Relaxed point defects in CuC2N3 (Cmcm)

Each is one defect in a periodic cell, named by the atoms that it adds and removes. Nearby atoms may have rearranged, and its site needn't be the most stable one. Unless it was free, the lattice is the bulk crystal's, which may come from another functional.

One interstitial C atom (C37Cu18N54, charge +1, atomic moments summing to 0.9 μB), loosely relaxed in r2SCAN+rVV10:
109
Lattice="5.0557 -8.6858 0 -5.0557 -8.6858 0 0 0 -15.6106" pbc="T T T"
Cu -3.283 -11.573 -15.567
Cu -0.085 -11.575 -15.573
Cu -1.695 -14.348 -15.547
Cu 1.927 -8.629 -15.487
Cu 4.816 -8.619 -15.474
Cu -1.685 -3.854 -15.409
C 3.368 -9.643 -14.508
N 3.371 -10.996 -14.27
N 1.802 -13.653 -14.092
N -0.135 -4.969 -14.098
N -1.69 -8.006 -14.04
N 0.183 -16.402 -13.933
N -1.693 -13.671 -13.882
N -3.388 -10.822 -13.936
N 0.014 -10.823 -13.942
N 1.494 -7.721 -13.946
C 3.368 -10.147 -13.197
C -0.034 -4.691 -12.955
C 1.707 -13.372 -12.949
C -1.689 -7.618 -12.934
C 0.08 -16.15 -12.787
C -1.691 -13.33 -12.76
C -3.391 -10.467 -12.817
C 0.013 -10.467 -12.823
C 1.598 -7.469 -12.8
N 3.366 -9.905 -11.942
N 1.618 -12.844 -11.792
N -1.69 -7.017 -11.797
N 0.058 -4.165 -11.798
N -3.412 -9.905 -11.663
N 0.028 -9.904 -11.67
N -0.006 -15.671 -11.608
N -1.69 -12.777 -11.602
N 1.686 -6.99 -11.62
C 3.369 -10.599 -10.851
C 1.669 -13.4 -10.634
C -1.686 -7.575 -10.637
C 0.013 -4.72 -10.639
C -0.001 -16.295 -10.484
C -1.689 -13.357 -10.455
C -3.399 -10.49 -10.517
C 0.022 -10.487 -10.523
C 1.685 -7.613 -10.495
N 3.371 -10.958 -9.733
N 1.688 -13.744 -9.515
N -1.683 -7.926 -9.519
N 0.001 -5.062 -9.52
N -0.022 -16.713 -9.39
N -3.4 -10.869 -9.409
N 0.026 -10.864 -9.413
N 1.71 -8.029 -9.401
N -1.689 -13.733 -9.345
Cu -1.685 -2.907 -8.03
Cu -1.681 -8.63 -7.863
Cu 1.725 -14.398 -7.843
Cu 0.027 -11.573 -7.76
Cu -0.031 -5.716 -7.849
Cu 1.649 -2.889 -7.754
Cu -1.7 -14.424 -7.686
Cu 1.707 -8.742 -7.748
Cu -0.021 -0.057 -7.74
N -1.683 -3.474 -6.305
N -1.68 -9.382 -6.231
N -3.349 -6.447 -6.201
N -0.014 -6.449 -6.206
N 0.031 -12.299 -6.12
N 1.68 -9.388 -6.07
N 3.368 -6.488 -6.053
N 1.654 -3.615 -6.112
N 0.012 -0.704 -6.059
C -1.683 -3.835 -5.185
C -1.68 -9.769 -5.125
C -0.002 -6.851 -5.106
C -3.358 -6.848 -5.1
C 0.021 -12.67 -5.009
C 1.683 -9.743 -4.953
C 1.667 -3.986 -5.001
C 3.372 -6.859 -4.943
C 0.013 -1.056 -4.942
N -1.681 -4.428 -4.053
N -1.678 -10.357 -3.984
N -3.359 -7.455 -3.968
N 0.004 -7.46 -3.975
N 0.019 -13.247 -3.86
N 1.676 -4.562 -3.853
N 1.676 -10.309 -3.801
N 3.378 -7.432 -3.791
N 0.027 -1.619 -3.787
C -1.683 -9.797 -2.829
C -3.394 -6.932 -2.798
C 0.027 -6.94 -2.804
C -1.684 -4.033 -2.834
C -0.019 -12.674 -2.712
C 1.706 -3.989 -2.705
C 1.71 -9.761 -2.645
C 3.372 -6.864 -2.643
C -0.015 -1.07 -2.632
N -1.686 -9.448 -1.71
N -3.43 -6.625 -1.666
N 0.053 -6.635 -1.672
N -1.686 -3.878 -1.667
N -0.056 -12.308 -1.599
N 1.739 -3.623 -1.592
N 1.705 -9.402 -1.527
N 3.367 -6.509 -1.523
N -0.016 -0.708 -1.515
Cu -1.692 -8.763 -0.055
Cu -3.359 -5.853 -0.05
Cu -0.028 -5.867 -0.053

One interstitial C atom (C37Cu18N54, charge -4), loosely relaxed in r2SCAN+rVV10:
109
Lattice="5.0557 -8.6858 0 -5.0557 -8.6858 0 0 0 -15.6106" pbc="T T T"
Cu -2.343 -8.76 -15.552
Cu 1.174 -15.158 -15.469
Cu 1.884 -3.406 -15.5
Cu -0.642 -12.448 -15.401
Cu 3.502 -11.236 -15.244
Cu 0.902 -5.889 -15.169
Cu 1.682 -8.474 -15.081
N -0.421 -16.057 -14.735
N 2.868 -4.941 -14.689
N -3.69 -10.76 -14.253
N 1.541 -13.875 -14.062
N -0.222 -11.183 -14.012
N -2.039 -8.035 -13.919
N -0.063 -5.197 -13.636
N 3.249 -10.755 -13.539
C 4.28 -7.376 -13.456
C 2.957 -5.259 -13.394
N 1.371 -8.05 -13.343
C -3.566 -10.569 -13.095
C 1.452 -13.521 -12.947
C -0.251 -10.733 -12.929
C 3.22 -6.595 -12.907
C -1.96 -7.676 -12.81
N -0.086 -16.868 -12.569
C 1.998 -7.356 -12.487
C -0.206 -4.815 -12.536
N -2.337 -13 -12.39
C 3.091 -10.514 -12.407
N -3.397 -10.148 -11.908
N 1.331 -12.958 -11.79
N -0.34 -10.129 -11.796
N -1.947 -7.115 -11.653
N -0.441 -4.268 -11.384
C -0.139 -16.728 -11.31
C -2.006 -13.342 -11.203
N 2.834 -10.11 -11.221
N 1.411 -7.151 -11.203
C -3.405 -10.68 -10.764
C 1.458 -13.505 -10.644
C -0.119 -10.561 -10.623
C -1.758 -7.683 -10.526
C -0.2 -4.816 -10.246
N -0.04 -16.74 -10.124
N -1.707 -13.5 -10.068
C 3.103 -10.659 -10.108
C 1.6 -7.485 -10.045
N -3.395 -10.961 -9.623
N 1.547 -13.839 -9.523
N 0.045 -10.782 -9.478
N -1.62 -8.043 -9.419
N -0.067 -5.145 -9.122
N 3.261 -11.017 -9.001
N 1.645 -7.655 -8.837
Cu 0.056 -17.158 -8.371
Cu -1.566 -14.097 -8.374
Cu -3.217 -11.658 -7.987
Cu 1.656 -14.473 -7.852
Cu 0.134 -11.341 -7.77
Cu -1.405 -8.677 -7.749
Cu 0.444 -6.261 -7.7
Cu 1.646 -8.709 -7.358
Cu -1.695 -3.068 -7.381
N -1.416 -14.781 -6.709
N 0.132 -0.41 -6.669
N 1.864 -3.488 -6.279
N -3.211 -6.387 -6.173
N 0.21 -12.053 -6.11
N -1.456 -9.296 -6.065
N 0.309 -6.539 -5.878
N 1.824 -9.424 -5.713
N -1.557 -3.68 -5.713
C 3.662 -6.519 -5.612
C 0.164 -0.771 -5.549
C 1.887 -3.836 -5.161
C -3.113 -6.726 -5.054
C 0.281 -12.452 -5.008
C -1.46 -9.666 -4.953
C 0.286 -6.806 -4.731
C 1.877 -9.683 -4.569
C -1.447 -3.965 -4.582
N 3.766 -7.163 -4.512
N 0.25 -1.362 -4.416
N 1.972 -4.407 -4.021
N 0.427 -13.065 -3.895
N -2.962 -7.28 -3.912
N -1.401 -10.256 -3.818
N 0.277 -7.317 -3.553
N 1.996 -10.173 -3.391
N -1.282 -4.452 -3.411
C 3.558 -6.745 -3.305
C 0.116 -0.908 -3.218
C 1.815 -3.869 -2.855
C 0.163 -12.656 -2.695
C -1.657 -9.734 -2.666
C -3.118 -6.757 -2.741
C 0.274 -6.736 -2.397
C -1.421 -3.822 -2.298
C 1.819 -9.602 -2.247
N 3.427 -6.55 -2.156
N 0.034 -0.694 -2.068
N 1.695 -3.542 -1.737
N -0.027 -12.462 -1.555
N -1.871 -9.414 -1.562
N -3.217 -6.465 -1.61
N 0.297 -6.388 -1.276
N -1.495 -3.355 -1.231
N 1.726 -9.242 -1.135
Cu 5.009 -8.621 -0.417
Cu 3.435 -6.349 -0.317

One Cu vacancy (C36Cu17N54, charge +1, atomic moments summing to 1.9 μB), loosely relaxed in r2SCAN+rVV10:
107
Lattice="5.0557 -8.6858 0 -5.0557 -8.6858 0 0 0 -15.6106" pbc="T T T"
Cu -1.492 -8.685 -15.608
Cu 0.007 -11.456 -15.448
Cu -3.588 -6.196 -15.235
Cu 3.585 -6.198 -15.234
N 0 -15.959 -14.205
N -3.42 -10.684 -14.207
N 3.42 -10.682 -14.211
N -0.004 -5.116 -14.188
N -1.633 -7.941 -13.972
N 1.63 -7.943 -13.986
N -1.811 -13.726 -13.828
N 1.807 -13.726 -13.829
N 0.002 -10.808 -13.774
C -3.398 -10.421 -13.063
C 3.394 -10.419 -13.066
C -0.005 -4.707 -13.091
C -0.002 -16.044 -13.01
C -1.657 -7.587 -12.854
C 1.648 -7.589 -12.868
C -1.745 -13.361 -12.715
C 1.738 -13.362 -12.715
C -0.002 -10.473 -12.65
N -0.007 -4.106 -11.953
N -3.326 -9.948 -11.875
N 3.317 -9.945 -11.879
N -0.006 -15.852 -11.766
N -1.696 -7.021 -11.703
N 1.68 -7.021 -11.718
N -1.683 -12.81 -11.557
N 1.669 -12.811 -11.557
N -0.006 -9.926 -11.49
C -0.003 -4.661 -10.793
C -3.373 -10.529 -10.733
C 3.367 -10.528 -10.738
C -0.003 -16.453 -10.641
C -1.716 -7.597 -10.555
C 1.708 -7.595 -10.569
C -1.684 -13.407 -10.419
C 1.678 -13.407 -10.419
C -0.004 -10.513 -10.348
N -0.001 -5.009 -9.674
N -3.395 -10.881 -9.615
N 3.389 -10.881 -9.62
N -0.001 -16.811 -9.523
N 1.741 -7.963 -9.457
N -1.745 -7.966 -9.443
N -1.663 -13.805 -9.316
N 1.662 -13.804 -9.316
N -0.003 -10.896 -9.24
Cu 0.005 -5.726 -8.028
Cu -1.642 -2.882 -7.954
Cu 1.639 -2.885 -7.953
Cu -5.055 -8.685 -7.793
Cu -1.775 -8.685 -7.801
Cu 1.771 -8.689 -7.817
Cu -1.645 -14.493 -7.655
Cu 1.648 -14.493 -7.655
Cu -0.005 -11.631 -7.601
N 0.002 -6.463 -6.385
N -1.66 -3.566 -6.29
N 1.661 -3.565 -6.288
N -1.743 -9.408 -6.162
N 1.747 -9.405 -6.172
N 0.001 -0.559 -6.068
N 0 -12.354 -5.957
N -3.386 -6.488 -5.986
N 3.392 -6.49 -5.989
C 0.004 -6.851 -5.278
C -1.676 -3.962 -5.186
C 1.682 -3.963 -5.185
C -1.71 -9.776 -5.05
C 1.718 -9.775 -5.061
C 0.003 -0.917 -4.95
C -3.364 -6.841 -4.868
C 3.37 -6.84 -4.87
C 0.003 -12.705 -4.838
N 0.006 -7.443 -4.139
N -1.666 -4.558 -4.048
N 1.68 -4.56 -4.048
N -1.682 -10.352 -3.902
N 1.698 -10.351 -3.913
N 0.005 -1.518 -3.825
N 0.007 -13.264 -3.68
N -3.315 -7.423 -3.726
N 3.323 -7.421 -3.728
C 0.002 -6.902 -2.975
C -1.738 -4.009 -2.89
C 1.745 -4.011 -2.889
C -1.648 -9.785 -2.751
C 1.657 -9.785 -2.762
C 0.001 -1.328 -2.581
C 0.005 -12.667 -2.54
C -3.394 -6.952 -2.538
C 3.397 -6.95 -2.54
N -0.001 -6.574 -1.849
N -1.81 -3.646 -1.776
N 1.813 -3.647 -1.775
N -1.628 -9.429 -1.633
N 1.632 -9.43 -1.644
N 0.005 -12.262 -1.441
N -3.422 -6.693 -1.392
N 3.421 -6.692 -1.394
N -0.001 -1.416 -1.387
Cu -3.585 -11.178 -0.369
Cu 3.585 -11.179 -0.37
Cu -0.003 -5.943 -0.169
Cu 1.494 -8.686 -0.011

One Cu vacancy (C36Cu17N54, charge +3, atomic moments summing to 1.8 μB), loosely relaxed in r2SCAN+rVV10:
107
Lattice="5.0557 -8.6858 0 -5.0557 -8.6858 0 0 0 -15.6106" pbc="T T T"
Cu -1.351 -8.697 -15.602
Cu 0.001 -11.501 -15.357
Cu -1.429 -14.795 -15.23
Cu 1.458 -14.809 -15.222
N -3.394 -10.696 -14.256
N 3.381 -10.689 -14.263
N -0.003 -5.078 -14.252
N 0.005 -15.864 -14.222
N -1.605 -7.938 -13.977
N 1.598 -7.925 -13.998
N -1.851 -13.668 -13.814
N 1.867 -13.682 -13.805
N 0.004 -10.792 -13.707
C -3.376 -10.42 -13.114
C 3.368 -10.413 -13.12
C -0.002 -4.68 -13.15
C 0.002 -15.991 -13.027
C -1.621 -7.59 -12.855
C 1.615 -7.581 -12.874
C 1.752 -13.361 -12.679
C -1.747 -13.348 -12.687
C 0.002 -10.474 -12.578
N -0.003 -4.089 -12.008
N -3.289 -9.943 -11.93
N 3.287 -9.936 -11.937
N -0.003 -15.876 -11.781
N -1.673 -7.032 -11.705
N 1.666 -7.025 -11.723
N -1.641 -12.834 -11.52
N 1.63 -12.848 -11.514
N 0 -9.937 -11.414
C -3.351 -10.517 -10.785
C 3.347 -10.514 -10.793
C 0.001 -4.635 -10.845
C -0.001 -16.452 -10.646
C -1.699 -7.597 -10.553
C 1.696 -7.591 -10.572
C -1.685 -13.417 -10.378
C 1.682 -13.425 -10.37
C -0.001 -10.524 -10.275
N -3.378 -10.864 -9.666
N 3.372 -10.867 -9.675
N 0.002 -4.973 -9.722
N -0.001 -16.801 -9.526
N 1.732 -7.949 -9.457
N -1.733 -7.953 -9.436
N -1.682 -13.799 -9.269
N 1.683 -13.802 -9.259
N -0.002 -10.907 -9.167
Cu 0.025 -5.699 -8.074
Cu -1.674 -2.884 -8.018
Cu 1.662 -2.891 -8.011
Cu -5.053 -8.684 -7.798
Cu -1.78 -8.687 -7.798
Cu 1.777 -8.683 -7.82
Cu -1.66 -14.482 -7.602
Cu 1.676 -14.488 -7.594
Cu -0.014 -11.674 -7.539
N 0.005 -6.463 -6.446
N -1.684 -3.567 -6.352
N 1.685 -3.569 -6.343
N -1.731 -9.422 -6.161
N 1.733 -9.416 -6.18
N 0.002 -0.568 -6.072
N 0 -12.397 -5.889
N -3.371 -6.504 -5.936
N 3.38 -6.504 -5.946
C 0.003 -6.848 -5.337
C 1.686 -3.953 -5.234
C -1.682 -3.945 -5.241
C 1.699 -9.772 -5.064
C -1.697 -9.78 -5.045
C 0.002 -0.918 -4.952
C 0.002 -12.735 -4.766
C -3.345 -6.857 -4.818
C 3.351 -6.852 -4.826
N 0 -7.435 -4.199
N -1.628 -4.523 -4.098
N 1.642 -4.536 -4.093
N -1.669 -10.347 -3.894
N 1.675 -10.337 -3.911
N 0.003 -1.494 -3.819
N -3.282 -7.435 -3.675
N 3.286 -7.425 -3.681
N 0.005 -13.281 -3.603
C -0.003 -6.897 -3.035
C -1.751 -4.012 -2.932
C 1.747 -4.023 -2.926
C 1.619 -9.782 -2.76
C -1.621 -9.793 -2.742
C -0.003 -1.382 -2.573
C 0.002 -12.688 -2.462
C -3.367 -6.96 -2.491
C 3.375 -6.95 -2.497
N -0.005 -6.577 -1.907
N -1.867 -3.694 -1.805
N 1.851 -3.704 -1.798
N -1.606 -9.454 -1.618
N 1.6 -9.439 -1.636
N 0.002 -12.288 -1.361
N 3.396 -6.676 -1.354
N -0.007 -1.512 -1.377
N -3.383 -6.689 -1.347
Cu -1.455 -2.572 -0.386
Cu 1.429 -2.581 -0.378
Cu -0.005 -5.862 -0.257
Cu 1.326 -8.688 -0.009

One Cu vacancy (C36Cu17N54, atomic moments summing to 1 μB), loosely relaxed in r2SCAN+rVV10:
107
Lattice="5.0557 -8.6858 0 -5.0557 -8.6858 0 0 0 -15.6106" pbc="T T T"
Cu -1.575 -8.686 -15.603
Cu -0.002 -11.52 -15.454
Cu -1.451 -14.858 -15.294
Cu 1.454 -14.854 -15.291
N 0 -16.066 -14.2
N -3.435 -10.68 -14.185
N 3.431 -10.68 -14.189
N -0.004 -5.093 -14.139
N -1.653 -7.941 -13.967
N 1.648 -7.941 -13.981
N -1.764 -13.738 -13.852
N 1.756 -13.737 -13.845
N -0.004 -10.833 -13.797
C -0.002 -16.092 -13.007
C -3.407 -10.415 -13.042
C 3.398 -10.415 -13.046
C -0.007 -4.696 -13.038
C 1.656 -7.585 -12.863
C -1.666 -7.585 -12.849
C -1.736 -13.369 -12.74
C 1.722 -13.368 -12.732
C -0.007 -10.486 -12.678
N -3.35 -9.927 -11.855
N 3.332 -9.927 -11.859
N -0.011 -4.102 -11.897
N -0.004 -15.81 -11.764
N -1.684 -7.015 -11.7
N 1.665 -7.015 -11.714
N -1.722 -12.806 -11.582
N 1.698 -12.805 -11.574
N -0.012 -9.927 -11.522
C -3.377 -10.518 -10.718
C 3.367 -10.518 -10.722
C -0.005 -4.662 -10.742
C -0.003 -16.425 -10.645
C -1.711 -7.595 -10.554
C 1.7 -7.594 -10.568
C -1.691 -13.407 -10.447
C 1.679 -13.406 -10.439
C -0.007 -10.521 -10.384
N -3.391 -10.877 -9.602
N 3.386 -10.877 -9.606
N -0.001 -5.012 -9.622
N -0.002 -16.791 -9.529
N 1.734 -7.965 -9.457
N -1.74 -7.966 -9.444
N -1.657 -13.806 -9.344
N 1.652 -13.805 -9.337
N -0.004 -10.909 -9.278
Cu 0.004 -5.707 -7.965
Cu -1.631 -2.881 -7.939
Cu 1.63 -2.884 -7.936
Cu -5.052 -8.686 -7.809
Cu -1.773 -8.687 -7.798
Cu 1.776 -8.684 -7.812
Cu -1.627 -14.485 -7.674
Cu 1.633 -14.49 -7.671
Cu -0.003 -11.664 -7.645
N 0.004 -6.462 -6.332
N -1.652 -3.566 -6.272
N 1.658 -3.565 -6.267
N -1.735 -9.407 -6.152
N 1.739 -9.406 -6.167
N 0.002 -0.582 -6.087
N 0.002 -12.359 -5.987
N -3.385 -6.495 -6.006
N 3.391 -6.495 -6.01
C 0.007 -6.851 -5.225
C -1.679 -3.965 -5.169
C 1.691 -3.964 -5.165
C 1.71 -9.777 -5.056
C -1.701 -9.778 -5.042
C 0.004 -0.947 -4.971
C 0.005 -12.709 -4.867
C -3.367 -6.855 -4.889
C 3.377 -6.854 -4.894
N 0.011 -7.445 -4.088
N -1.699 -4.566 -4.034
N 1.721 -4.566 -4.03
N -1.665 -10.357 -3.896
N 1.685 -10.357 -3.911
N 0.008 -1.562 -3.851
N -3.332 -7.447 -3.753
N 3.35 -7.446 -3.758
N 0.01 -13.27 -3.712
C 0.005 -6.885 -2.932
C -1.723 -4.003 -2.877
C 1.735 -4.002 -2.872
C 1.666 -9.787 -2.761
C -1.657 -9.787 -2.746
C 0.004 -12.675 -2.572
C -3.398 -6.958 -2.567
C 3.406 -6.957 -2.571
C 0.006 -1.279 -2.609
N 0.001 -6.539 -1.813
N -1.757 -3.633 -1.764
N 1.762 -3.632 -1.76
N -1.65 -9.431 -1.629
N 1.652 -9.431 -1.644
N 0.001 -12.278 -1.47
N -3.431 -6.693 -1.424
N 3.433 -6.692 -1.429
N 0.005 -1.304 -1.415
Cu -1.449 -2.51 -0.324
Cu 1.451 -2.517 -0.318
Cu -0.004 -5.85 -0.156
Cu 1.575 -8.688 -0.007

One Cu vacancy (C36Cu17N54, charge +2, atomic moments summing to 0.9 μB), loosely relaxed in r2SCAN+rVV10:
107
Lattice="5.0557 -8.6858 0 -5.0557 -8.6858 0 0 0 -15.6106" pbc="T T T"
Cu 0.003 -11.436 -15.429
Cu -1.445 -14.871 -15.235
Cu -3.585 -6.184 -15.24
N -0.002 -15.938 -14.195
N -3.406 -10.676 -14.215
N 3.404 -10.672 -14.222
N -0.005 -5.112 -14.207
N -1.629 -7.927 -13.972
N 1.629 -7.925 -13.992
N -1.822 -13.709 -13.834
N 1.821 -13.708 -13.833
N 0.001 -10.779 -13.759
C -3.391 -10.412 -13.07
C 3.384 -10.41 -13.077
C -0.006 -4.704 -13.109
C -0.008 -16.026 -13
C -1.653 -7.579 -12.852
C 1.645 -7.577 -12.871
C -1.745 -13.358 -12.715
C 1.738 -13.358 -12.714
C -0.001 -10.456 -12.632
N -0.009 -4.102 -11.972
N -3.324 -9.94 -11.881
N 3.308 -9.941 -11.888
N -0.009 -15.844 -11.753
N -1.697 -7.016 -11.702
N 1.678 -7.013 -11.721
N -1.673 -12.816 -11.555
N 1.656 -12.817 -11.551
N -0.006 -9.919 -11.468
C -0.004 -4.652 -10.812
C -3.368 -10.521 -10.74
C 3.359 -10.521 -10.746
C -0.004 -16.442 -10.628
C -1.712 -7.588 -10.554
C 1.704 -7.584 -10.573
C -1.686 -13.405 -10.416
C 1.678 -13.406 -10.413
C -0.004 -10.505 -10.329
N 0 -4.996 -9.691
N -3.386 -10.873 -9.621
N 3.379 -10.874 -9.628
N -0.002 -16.802 -9.509
N 1.737 -7.948 -9.46
N -1.74 -7.952 -9.441
N -1.671 -13.797 -9.31
N 1.666 -13.798 -9.306
N -0.003 -10.884 -9.218
Cu 0.01 -5.715 -8.042
Cu -1.668 -2.891 -7.966
Cu 1.661 -2.889 -7.962
Cu -1.772 -8.688 -7.802
Cu 1.769 -8.688 -7.823
Cu 5.054 -8.686 -7.789
Cu -1.67 -14.485 -7.644
Cu 1.672 -14.494 -7.644
Cu -0.006 -11.622 -7.574
N 0.003 -6.474 -6.407
N -1.669 -3.574 -6.298
N 1.666 -3.573 -6.297
N -1.737 -9.421 -6.162
N 1.742 -9.417 -6.18
N 0.002 -0.571 -6.071
N -3.376 -6.501 -5.977
N 3.384 -6.5 -5.981
N -0.001 -12.369 -5.936
C 0.004 -6.859 -5.298
C -1.678 -3.964 -5.192
C 1.683 -3.966 -5.192
C 1.714 -9.783 -5.068
C -1.705 -9.785 -5.049
C 0.005 -0.929 -4.954
C -3.358 -6.853 -4.858
C 3.366 -6.851 -4.861
C 0.002 -12.716 -4.816
N 0.006 -7.449 -4.161
N -1.65 -4.551 -4.052
N 1.67 -4.558 -4.055
N -1.68 -10.358 -3.901
N 1.7 -10.357 -3.92
N 0.011 -1.529 -3.829
N 0.008 -13.269 -3.658
N -3.308 -7.432 -3.716
N 3.323 -7.43 -3.719
C 0.001 -6.917 -2.994
C -1.741 -4.013 -2.891
C 1.746 -4.018 -2.894
C -1.647 -9.794 -2.751
C 1.656 -9.796 -2.769
C 0 -1.351 -2.584
C 0.005 -12.667 -2.521
C -3.384 -6.959 -2.526
C 3.393 -6.96 -2.529
N -0.002 -6.6 -1.865
N -1.83 -3.665 -1.772
N 1.826 -3.668 -1.775
N -1.629 -9.447 -1.63
N 1.631 -9.449 -1.648
N 0.002 -12.259 -1.423
N -3.406 -6.696 -1.381
N 3.41 -6.699 -1.383
N -0.004 -1.44 -1.388
Cu -3.584 -11.183 -0.37
Cu -1.456 -2.504 -0.372
Cu 0.011 -5.953 -0.192
Cu -1.553 -8.68 0.002
Cu 1.526 -8.689 -0.013
